Relaxed structures from a DFT study of these cases:
- the reaction C3H9OSi* + H2O → C3H10OSi + OH* at a full inhibitor layer of (dimethylamino)trimethylsilane (bound by SiMe3(NMe2) + H* → SiC3H9* + C2H7N; 2.7 per nm²) on amorphous WO3 with 4.1 OH per nm² (a model of tungsten's native oxide)
- the reaction C3H9Si* + H2O → C3H10OSi + H* at a full inhibitor layer of (dimethylamino)trimethylsilane (bound by SiMe3(NMe2) + H* → SiC3H9* + C2H7N; 2.7 per nm²) on amorphous WO3 with 4.1 OH per nm² (a model of tungsten's native oxide)
- H2O adsorbed on a full inhibitor layer of (dimethylamino)trimethylsilane (bound by SiMe3(NMe2) + H* → SiC3H9* + C2H7N; 2.7 per nm²) on amorphous WO3 with 4.1 OH per nm² (a model of tungsten's native oxide)

They can include metastable forms and reference structures, such as a clean host or a free molecule. Learned potentials proposed many of the starting structures, and made any amorphous part.

A slab (C12H40O76Si4W24), relaxed in r2SCAN+rVV10 with the first 41 atoms held:
156
Lattice="13 0 0 -6.5 11.2583 0 0 0 30" pbc="T T F"
O 9.265 6.312 6
O 4.03 7.802 6.834
O 5.083 1.396 6.901
O 6.802 7.093 6.995
W 8.525 6.497 7.505
O 9.619 2.319 7.848
W 5.19 7.299 7.954
O -4.59 11.031 8.09
O 8.461 4.839 8.161
O -3.351 7.589 8.39
W 5.209 1.922 8.495
O -0.436 8.037 8.541
O 4.078 3.421 8.591
O 6.772 2.964 8.651
O 0 2.267 8.779
O 4.562 5.848 8.786
O 1.914 5.646 9.039
W 8.707 3.062 9.056
O 5.324 8.605 9.173
O 6.236 0.538 9.312
O -2.498 9.727 9.434
O 3.776 1.086 9.534
O 7.17 6.813 9.628
W -1.751 8.041 9.59
W 3.143 4.679 9.686
W -3.952 10.958 9.659
O -5.116 9.355 10.006
O -2.032 6.262 10.066
O 8.383 1.628 10.191
O 9.856 3.882 10.182
O 2.038 3.284 10.321
W 0.402 2.379 10.408
O 1.269 0.734 10.642
W 6.707 8.163 10.662
O -0.513 4.042 10.75
W 7.045 0.512 11.014
O 11.819 1.503 11.228
O 2.555 7.682 11.188
O 1.342 10.29 11.179
O 3.686 5.254 11.291
O -0.996 8.367 11.286
O 5.708 9.84 11.387
W -1.947 4.92 11.462
O 5.273 7.295 11.623
O 5.378 0.151 11.753
O -3.503 10.385 11.793
O 9.204 5.713 11.976
W 11.587 0.001 12.218
O 7.728 7.91 12.207
W 3.578 7.051 12.375
O 7.241 1.671 12.493
O -1.018 6.093 12.45
O 3.232 1.666 12.626
O 3.429 11.029 12.66
O 10.607 3.749 12.802
W 3.896 0.137 12.948
O 0.59 2.828 12.88
W -0.772 8.134 13.189
W 8.73 6.775 13.33
O -2.735 7.696 13.294
O 0.999 8.758 13.278
O 2.3 6.039 13.426
O 3.607 8.482 13.553
O -1.393 9.666 13.737
O 12.484 0.116 13.755
O 7.166 5.933 13.988
O 4.56 5.867 14.058
O 5.318 0.944 14.221
W 6.808 1.929 14.322
O 6.092 3.522 14.264
O 7.944 0.035 14.423
O 8.643 2.845 14.378
W 2.27 9.722 14.352
W 0.728 3.211 14.572
O 2.63 3.408 14.646
O 9.626 5.474 14.55
O -3.665 10.889 14.556
W 10.127 3.748 14.778
O -0.984 3.944 14.85
O -0.519 7.205 14.779
H -0.062 6.343 14.932
O -4.65 8.088 14.922
W 2.943 5.252 15.047
O 10.815 1.77 15.149
O 3.995 10.424 15.339
O 1.05 4.981 15.393
W 5.985 5.481 15.384
O 0.417 1.737 15.553
W -4.57 9.722 15.616
W 11.769 0.377 15.662
O 1.794 9.037 15.827
O 6.753 10.31 15.944
O 4.393 4.617 16.088
O 7.016 1.856 16.206
O 2.757 6.607 16.267
O 5.995 6.941 16.279
H -0.473 10.144 16.412
H 7.202 3.566 16.532
O 7.107 4.545 16.545
O 9.94 3.856 16.606
H -2.365 6.877 16.719
H -1.832 11.245 16.653
O -3.801 9.613 17.134
C -0.934 10.836 17.12
H 8.98 6.698 17.325
H 0.017 7.154 17.302
O 11.754 0.563 17.49
H -0.249 4.798 17.481
Si 6.701 0.959 17.59
C -2.967 6.54 17.566
H 2.243 10.842 17.582
H 3.745 9.016 17.66
H 1.956 0.757 17.937
Si 2.426 6.943 17.891
Si -2.67 4.759 17.976
H -1.255 10.262 17.992
C 0.666 7.51 18.102
H 0.619 8.599 18.09
C 8.343 0.366 18.231
H -0.752 3.272 18.203
H 6.543 6.535 18.17
H 9.07 1.181 18.262
H 1.187 2.318 18.251
H 4.941 2.527 18.288
C -0.876 4.354 18.256
H 6.538 9.299 18.292
H 2.129 4.53 18.419
H -2.723 7.178 18.42
C 3.643 8.236 18.416
C 1.31 1.303 18.627
H 4.618 7.778 18.579
C 5.857 2.146 18.749
H 3.793 5.055 18.721
C 2.745 5.348 18.802
Si 12.7 0.412 18.895
H 6.481 3.006 19.001
O 6.701 6.442 19.12
H 0.262 7.153 19.054
H 8.236 4.546 19.235
H -0.512 4.692 19.229
C 6.53 9.868 19.222
H 1.752 11.209 19.238
C 9.255 4.18 19.371
H 6.944 7.33 19.397
H 3.321 8.704 19.351
H 9.243 3.092 19.463
H 1.837 1.363 19.584
H 5.582 1.648 19.682
H -5.484 9.769 19.686
H 2.509 5.467 19.863
H 5.779 9.435 19.883
H 11.518 2.22 20.143
H 10.712 0.657 20.324
C 11.685 1.149 20.265
H 9.622 4.588 20.317
H 12.195 0.996 21.22

A slab (C12H38O75Si4W24), relaxed in r2SCAN+rVV10 with the first 41 atoms held:
153
Lattice="13 0 0 -6.5 11.2583 0 0 0 30" pbc="T T F"
O 9.265 6.312 6
O 4.03 7.802 6.834
O 5.083 1.396 6.901
O 6.802 7.093 6.995
W 8.525 6.497 7.505
O 9.619 2.319 7.848
W 5.19 7.299 7.954
O -4.59 11.031 8.09
O 8.461 4.839 8.161
O -3.351 7.589 8.39
W 5.209 1.922 8.495
O -0.436 8.037 8.541
O 4.078 3.421 8.591
O 6.772 2.964 8.651
O 0 2.267 8.779
O 4.562 5.848 8.786
O 1.914 5.646 9.039
W 8.707 3.062 9.056
O 5.324 8.605 9.173
O 6.236 0.538 9.312
O -2.498 9.727 9.434
O 3.776 1.086 9.534
O 7.17 6.813 9.628
W -1.751 8.041 9.59
W 3.143 4.679 9.686
W -3.952 10.958 9.659
O -5.116 9.355 10.006
O -2.032 6.262 10.066
O 8.383 1.628 10.191
O 9.856 3.882 10.182
O 2.038 3.284 10.321
W 0.402 2.379 10.408
O 1.269 0.734 10.642
W 6.707 8.163 10.662
O -0.513 4.042 10.75
W 7.045 0.512 11.014
O 11.819 1.503 11.228
O 2.555 7.682 11.188
O 1.342 10.29 11.179
O 3.686 5.254 11.291
O -0.996 8.367 11.286
O 5.709 9.841 11.386
W -1.947 4.921 11.459
O 5.274 7.295 11.622
O 5.379 0.15 11.752
O -3.502 10.384 11.791
O 9.206 5.713 11.977
W 11.589 0.001 12.219
O 7.73 7.91 12.206
W 3.578 7.051 12.375
O 7.24 1.672 12.493
O -1.018 6.093 12.45
O 3.234 1.667 12.62
O 3.431 11.027 12.663
O 10.604 3.745 12.798
W 3.896 0.138 12.946
O 0.595 2.825 12.871
W -0.772 8.133 13.189
W 8.729 6.776 13.33
O -2.733 7.694 13.297
O 0.999 8.757 13.28
O 2.297 6.037 13.421
O 3.608 8.48 13.553
O -1.393 9.667 13.736
O 12.488 0.113 13.754
O 7.172 5.931 13.99
O 4.558 5.862 14.05
O 5.316 0.945 14.22
W 6.805 1.933 14.322
O 6.091 3.523 14.265
O 7.943 0.034 14.424
O 8.642 2.842 14.381
W 2.273 9.723 14.351
O 9.629 5.47 14.548
W 0.731 3.21 14.564
O 2.635 3.406 14.64
O -3.669 10.893 14.551
W 10.13 3.745 14.768
O -0.981 3.942 14.84
O -0.519 7.205 14.781
H -0.058 6.344 14.935
O -4.648 8.093 14.919
W 2.945 5.248 15.04
O 10.819 1.769 15.143
O 3.997 10.425 15.339
O 1.052 4.976 15.39
W 5.983 5.503 15.392
O 0.419 1.739 15.548
W -4.57 9.728 15.614
W 11.771 0.377 15.662
O 1.802 9.039 15.829
O 6.754 10.315 15.95
O 4.392 4.629 16.092
O 7.009 1.856 16.208
O 5.977 6.979 16.24
O 2.747 6.609 16.255
H -0.436 10.122 16.374
H 7.195 3.59 16.531
O 9.948 3.858 16.602
O 7.103 4.568 16.562
H -1.82 11.189 16.632
H -2.385 6.908 16.689
O -3.793 9.624 17.127
C -0.911 10.795 17.09
H 8.949 6.726 17.255
H 0.05 7.25 17.326
O 11.748 0.567 17.49
H -0.28 4.858 17.519
C -3.004 6.571 17.524
Si 6.695 0.935 17.575
H 2.274 10.883 17.564
H 3.726 9.048 17.708
Si 2.454 6.943 17.881
H 1.951 0.774 17.961
Si -2.703 4.796 17.951
H -1.218 10.205 17.956
C 0.715 7.557 18.135
C 8.342 0.373 18.231
H 1.158 2.336 18.195
H 0.7 8.647 18.16
H 9.044 1.208 18.297
H 4.905 2.47 18.269
H -0.767 3.339 18.267
C -0.914 4.419 18.293
H 2.066 4.549 18.426
H -2.781 7.214 18.38
H 4.719 7.752 18.371
C 3.722 8.194 18.387
H 6.727 9.322 18.396
C 1.29 1.342 18.619
C 5.815 2.09 18.742
H 3.759 4.989 18.677
C 2.73 5.337 18.79
Si 12.688 0.439 18.902
H 6.43 2.948 19.019
H 8.144 4.532 19.089
H 0.308 7.179 19.076
H 1.749 11.181 19.223
C 9.171 4.25 19.325
H -0.576 4.788 19.264
C 6.531 9.915 19.289
H 3.513 8.558 19.397
H 9.205 3.172 19.494
H 1.805 1.452 19.578
H 5.526 1.572 19.66
H 5.707 9.451 19.829
H 2.527 5.467 19.857
H -5.575 9.866 19.916
H 11.496 2.265 20.125
H 10.688 0.703 20.31
C 11.662 1.195 20.255
H 9.448 4.745 20.26
H 12.164 1.047 21.215

A slab (C9H30O75Si3W24), relaxed in r2SCAN+rVV10 with the first 41 atoms held:
141
Lattice="13 0 0 -6.5 11.2583 0 0 0 30" pbc="T T F"
O 9.265 6.312 6
O 4.03 7.802 6.834
O 5.083 1.396 6.901
O 6.802 7.093 6.995
W 8.525 6.497 7.505
O 9.619 2.319 7.848
W 5.19 7.299 7.954
O -4.59 11.031 8.09
O 8.461 4.839 8.161
O -3.351 7.589 8.39
W 5.209 1.922 8.495
O -0.436 8.037 8.541
O 4.078 3.421 8.591
O 6.772 2.964 8.651
O 0 2.267 8.779
O 4.562 5.848 8.786
O 1.914 5.646 9.039
W 8.707 3.062 9.056
O 5.324 8.605 9.173
O 6.236 0.538 9.312
O -2.498 9.727 9.434
O 3.776 1.086 9.534
O 7.17 6.813 9.628
W -1.751 8.041 9.59
W 3.143 4.679 9.686
W -3.952 10.958 9.659
O -5.116 9.355 10.006
O -2.032 6.262 10.066
O 8.383 1.628 10.191
O 9.856 3.882 10.182
O 2.038 3.284 10.321
W 0.402 2.379 10.408
O 1.269 0.734 10.642
W 6.707 8.163 10.662
O -0.513 4.042 10.75
W 7.045 0.512 11.014
O 11.819 1.503 11.228
O 2.555 7.682 11.188
O 1.342 10.29 11.179
O 3.686 5.254 11.291
O -0.996 8.367 11.286
O 5.705 9.841 11.378
W -1.944 4.925 11.462
O 5.272 7.295 11.624
O 5.377 0.164 11.755
O -3.498 10.384 11.793
O 9.213 5.716 11.986
O 7.73 7.901 12.202
W 5.093 11.257 12.22
W 3.579 7.052 12.376
O 7.255 1.673 12.491
O -1.017 6.099 12.453
O 3.217 1.661 12.639
O 3.435 11.025 12.666
O 10.614 3.755 12.803
O 0.576 2.868 12.898
W 3.892 0.135 12.957
W -0.77 8.135 13.193
W 8.732 6.778 13.338
O -2.734 7.698 13.316
O 1.002 8.767 13.27
O 2.313 6.033 13.435
O 3.607 8.481 13.554
O -1.393 9.671 13.731
O 12.503 0.088 13.75
O 7.179 5.917 13.996
O 4.573 5.869 14.069
O 5.323 0.946 14.212
O 6.09 3.52 14.247
W 6.813 1.933 14.311
W 2.269 9.723 14.349
O 7.947 0.04 14.43
O 8.638 2.876 14.385
W 0.741 3.228 14.59
O 9.626 5.473 14.562
O -3.678 10.884 14.563
O 2.641 3.402 14.658
W 10.148 3.751 14.78
O -0.505 7.227 14.785
O -0.983 3.958 14.902
O 8.298 8.119 14.892
O 10.826 1.778 15.048
H -0.061 6.369 14.982
W 2.965 5.249 15.055
O 3.988 10.436 15.344
O 1.074 4.993 15.412
W 6 5.476 15.394
O 0.418 1.741 15.542
W -4.602 9.735 15.628
W 11.757 0.395 15.651
O 1.792 9.028 15.819
O 6.737 10.359 16.011
O 4.419 4.592 16.086
O 6.985 1.865 16.204
O 2.822 6.6 16.283
O 6.007 6.936 16.267
H -0.444 10.132 16.377
H 7.094 3.518 16.509
O 9.911 3.845 16.643
O 7.139 4.506 16.558
H -1.841 11.178 16.632
H 9.06 4.213 16.947
O -3.798 9.581 17.121
C -0.928 10.8 17.093
O 11.648 0.706 17.447
H 2.29 10.984 17.486
Si 6.671 0.944 17.574
H 0.427 8.095 17.673
H 3.511 9.217 17.717
H 0.203 6.357 17.877
Si 2.595 6.926 17.925
H 1.52 1.962 17.962
H -1.224 10.208 17.962
C 8.322 0.395 18.21
H 0.281 3.214 18.156
C 0.785 7.219 18.213
H 4.746 8.056 18.21
H 4.923 2.537 18.279
C 3.704 8.352 18.35
H 8.982 1.252 18.353
H 2.603 4.514 18.53
C 0.719 2.322 18.61
C 5.82 2.119 18.743
H 4.215 5.212 18.704
C 3.15 5.404 18.849
H -5.552 10.325 18.814
Si -0.572 1.021 18.919
H 6.466 2.954 19.023
H 1.74 11.116 19.158
H 0.589 7.359 19.28
H 3.559 8.649 19.393
C 6.665 10.677 19.489
H 1.165 2.618 19.564
H 5.903 9.899 19.56
H 5.518 1.607 19.661
H 10.641 2.543 19.679
H 2.97 5.537 19.92
C 11.138 1.661 20.088
H 10.379 0.911 20.312
H -5.889 10.805 20.479
H 11.614 1.952 21.029

A slab (C12H38O75Si4W24), relaxed in r2SCAN+rVV10 with the first 41 atoms held:
153
Lattice="13 0 0 -6.5 11.2583 0 0 0 30" pbc="T T F"
O 9.265 6.312 6
O 4.03 7.802 6.834
O 5.083 1.396 6.901
O 6.802 7.093 6.995
W 8.525 6.497 7.505
O 9.619 2.319 7.848
W 5.19 7.299 7.954
O -4.59 11.031 8.09
O 8.461 4.839 8.161
O -3.351 7.589 8.39
W 5.209 1.922 8.495
O -0.436 8.037 8.541
O 4.078 3.421 8.591
O 6.772 2.964 8.651
O 0 2.267 8.779
O 4.562 5.848 8.786
O 1.914 5.646 9.039
W 8.707 3.062 9.056
O 5.324 8.605 9.173
O 6.236 0.538 9.312
O -2.498 9.727 9.434
O 3.776 1.086 9.534
O 7.17 6.813 9.628
W -1.751 8.041 9.59
W 3.143 4.679 9.686
W -3.952 10.958 9.659
O -5.116 9.355 10.006
O -2.032 6.262 10.066
O 8.383 1.628 10.191
O 9.856 3.882 10.182
O 2.038 3.284 10.321
W 0.402 2.379 10.408
O 1.269 0.734 10.642
W 6.707 8.163 10.662
O -0.513 4.042 10.75
W 7.045 0.512 11.014
O 11.819 1.503 11.228
O 2.555 7.682 11.188
O 1.342 10.29 11.179
O 3.686 5.254 11.291
O -0.996 8.367 11.286
O 5.712 9.841 11.394
W -1.949 4.92 11.469
O 5.277 7.29 11.617
O 5.376 0.156 11.746
O -3.505 10.391 11.786
O 9.205 5.715 11.989
W 11.592 0.004 12.223
O 7.732 7.913 12.21
W 3.581 7.048 12.371
O 7.24 1.665 12.498
O -1.019 6.092 12.452
O 3.229 1.687 12.593
O 3.43 11.035 12.662
O 10.604 3.752 12.818
W 3.891 0.16 12.931
O 0.569 2.83 12.915
W -0.768 8.143 13.186
O 1.001 8.769 13.25
W 8.731 6.785 13.338
O -2.728 7.693 13.302
O 2.294 6.043 13.426
O 3.619 8.484 13.533
O -1.398 9.675 13.727
O 12.488 0.13 13.758
O 4.558 5.861 14.047
O 7.169 5.958 14.008
O 5.302 0.958 14.211
W 6.803 1.932 14.331
O 6.101 3.527 14.265
W 2.276 9.729 14.321
O 7.935 0.033 14.432
O 8.639 2.827 14.416
O -3.678 10.923 14.529
W 0.721 3.215 14.605
O 9.617 5.469 14.56
O 2.622 3.409 14.652
W 10.122 3.749 14.797
O -0.501 7.227 14.78
O -0.993 3.954 14.886
O -4.621 8.114 14.938
W 2.939 5.259 15.045
H -0.047 6.368 14.958
O 10.818 1.772 15.189
O 4.005 10.418 15.302
O 1.053 4.986 15.423
W 5.973 5.515 15.396
O 0.41 1.744 15.594
W -4.542 9.756 15.619
W 11.766 0.366 15.674
O 1.819 8.998 15.777
O 6.778 10.329 15.957
O 4.385 4.631 16.084
H -1.084 10.38 16.093
O 6.933 1.827 16.23
O 2.782 6.633 16.248
O 5.94 6.983 16.26
H 7.182 3.593 16.54
O 9.913 3.862 16.627
O 7.082 4.569 16.57
H -2.135 6.803 16.684
H 3.883 1.851 16.795
H 0.363 10.022 17.027
O -3.722 9.69 17.115
C -0.603 10.524 17.062
H -3.821 6.797 17.214
H 0.172 7.926 17.446
O 11.688 0.456 17.504
Si 6.118 1.048 17.481
C -2.798 6.551 17.514
H 4.04 8.871 17.497
C 4.486 1.907 17.707
H -0.338 4.14 17.716
H 0.142 6.192 17.725
Si 2.438 7.047 17.846
H -1.226 10.037 17.816
H 4.608 2.962 17.955
Si -2.729 4.766 17.998
C 0.6 7.125 18.045
H 1.647 0.907 18.166
C 3.271 8.663 18.242
H 6.101 8.936 18.182
H 2.56 9.49 18.227
H -2.537 7.195 18.358
H 3.93 1.422 18.514
C -1.076 4.09 18.52
H 2.718 4.7 18.627
H 4.239 5.59 18.727
H 8.229 0.979 18.758
H -1.224 3.037 18.766
C 3.16 5.669 18.876
H -5.41 9.467 18.949
Si 12.485 0.068 18.955
C 1.011 1.124 19.027
C 7.189 1.221 18.994
H 0.817 2.195 19.046
H 8.012 4.635 18.985
C 6.501 9.535 19
H 0.334 7.294 19.093
H 3.748 8.621 19.224
C 9.024 4.405 19.324
H 7.158 2.232 19.403
H -0.665 4.592 19.398
H 9.06 3.363 19.641
H 6.853 0.533 19.775
H 1.582 0.861 19.923
H 2.976 5.859 19.937
H 6.175 9.074 19.935
H 10.916 1.503 20.249
H 9.238 5.028 20.197
H 3.861 11.086 20.184
C 11.244 0.462 20.283
H 11.678 0.28 21.269
